Relaxed structures: F-43m ZnS(110) on I-42d CuGaSe2(110)

2 cells of ZnS(110) on 1 of CuGaSe2(110), with [1-1-2] along [1-11]; the film is strained by +4.2% and +2.8% in the plane and −2.1% along its normal. The learned potential PET-MAD placed the film on the substrate, for up to three pairs of terminations. DFT then relaxed up to 6 Å on each side of the interface, with the rest of the substrate held and the rest of the film rigid, and the same atoms of each slab alone.

The interface (12 Cu, 12 Ga, 20 S, 24 Se and 20 Zn atoms), relaxed in r2SCAN+rVV10:
88
Lattice="6.7912 0 0 -2.1829 6.4309 0 0 0 56" pbc="T T F"
Se 3.39 2.473 7.6
Se -1.146 5.7 7.942
Ga 3.076 0.388 8.52
Cu 5.298 3.41 8.545
Cu 2.5 3.028 9.742
Ga 6.724 0.004 9.939
Se 0.098 2.423 9.954
Se 2.306 5.522 9.95
Se 3.437 2.401 11.886
Ga -1.067 3.226 11.91
Se -1.071 5.647 11.93
Cu 1.205 6.423 11.895
Cu 0 0 13.888
Se 0.021 2.399 13.904
Ga 2.304 3.215 13.888
Se 2.343 5.639 13.873
Ga 3.396 0 15.866
Se 3.435 2.424 15.882
Cu -1.091 3.215 15.866
Se -1.07 5.615 15.851
Ga 0 0 17.844
Se 0.039 2.424 17.829
Cu 2.304 3.215 17.844
Se 2.326 5.615 17.86
Cu 3.396 0 19.822
Se 3.417 2.399 19.807
Ga -1.091 3.215 19.822
Se -1.052 5.639 19.837
Cu 0 0 21.8
Se 0.021 2.399 21.815
Ga 2.304 3.215 21.8
Se 2.343 5.639 21.785
Ga 3.396 0 23.778
Se 3.435 2.424 23.793
Cu -1.091 3.215 23.778
Se -1.07 5.615 23.763
Se 0.038 2.417 25.739
Cu 2.307 3.204 25.765
Se 2.324 5.603 25.757
Ga 4.602 6.42 25.753
Se 3.406 2.377 27.733
Ga 5.679 3.223 27.707
Se -1.056 5.64 27.744
Cu 1.209 6.404 27.711
Se 0.046 2.367 29.69
Ga 2.335 3.293 29.709
Se 2.337 5.666 29.672
Cu 4.63 6.358 29.764
S 3.397 2.41 31.594
Zn 5.633 3.331 31.648
S -1.094 5.644 31.616
Zn 1.102 6.398 31.627
Zn 6.727 0.024 33.452
S -0.002 2.409 33.464
Zn 2.211 3.272 33.474
S 2.312 5.636 33.484
Zn 3.315 0.032 35.329
S 3.395 2.415 35.31
Zn 5.628 3.254 35.324
S -1.091 5.63 35.329
Zn 6.723 0.032 37.179
S 0.002 2.414 37.178
Zn 2.236 3.247 37.179
S 2.306 5.629 37.178
Zn 3.327 0.032 39.038
S 3.398 2.414 39.037
Zn 5.631 3.247 39.038
S -1.089 5.629 39.037
Zn 6.723 0.032 40.898
S 0.002 2.414 40.897
Zn 2.236 3.247 40.898
S 2.306 5.629 40.897
Zn 3.327 0.032 42.757
S 3.398 2.414 42.756
Zn 5.631 3.247 42.757
S -1.089 5.629 42.756
Zn 6.713 0.04 44.589
S -0.014 2.426 44.626
Zn 2.226 3.255 44.589
S 2.291 5.641 44.626
Zn 3.322 0.036 46.542
S 3.396 2.416 46.468
Zn 5.627 3.252 46.542
S -1.091 5.631 46.468
Zn 6.406 0.257 47.879
Zn 1.919 3.472 47.879
S -0.047 2.449 48.404
S 2.257 5.664 48.404

The strained slab of F-43m ZnS(110) alone (20 S and 20 Zn atoms), relaxed in r2SCAN+rVV10:
40
Lattice="6.7912 0 0 -2.1829 6.4309 0 0 0 30.24" pbc="T T F"
S 3.342 2.456 6.684
S -1.145 5.672 6.684
Zn 3.005 0.264 7.208
Zn 5.309 3.48 7.209
Zn 6.713 0.038 8.548
Zn 2.226 3.253 8.548
S -0.004 2.417 8.614
S 2.3 5.633 8.614
Zn 3.316 0.036 10.494
S 3.381 2.423 10.461
Zn 5.62 3.252 10.494
S -1.106 5.638 10.461
Zn 6.721 0.029 12.331
S 0 2.411 12.33
Zn 2.234 3.244 12.331
S 2.304 5.626 12.33
Zn 3.325 0.029 14.191
S 3.396 2.411 14.189
Zn 5.63 3.244 14.191
S -1.091 5.626 14.189
Zn 6.721 0.029 16.05
S 0 2.411 16.049
Zn 2.234 3.244 16.05
S 2.304 5.626 16.049
Zn 3.325 0.029 17.909
S 3.396 2.411 17.908
Zn 5.63 3.244 17.909
S -1.091 5.626 17.908
Zn 6.712 0.037 19.741
Zn 2.224 3.252 19.741
S -0.015 2.423 19.778
S 2.289 5.638 19.778
S 3.395 2.412 21.62
S -1.093 5.628 21.62
Zn 3.321 0.033 21.694
Zn 5.625 3.249 21.694
Zn 6.405 0.254 23.031
Zn 1.918 3.469 23.031
S -0.049 2.446 23.556
S 2.255 5.661 23.556
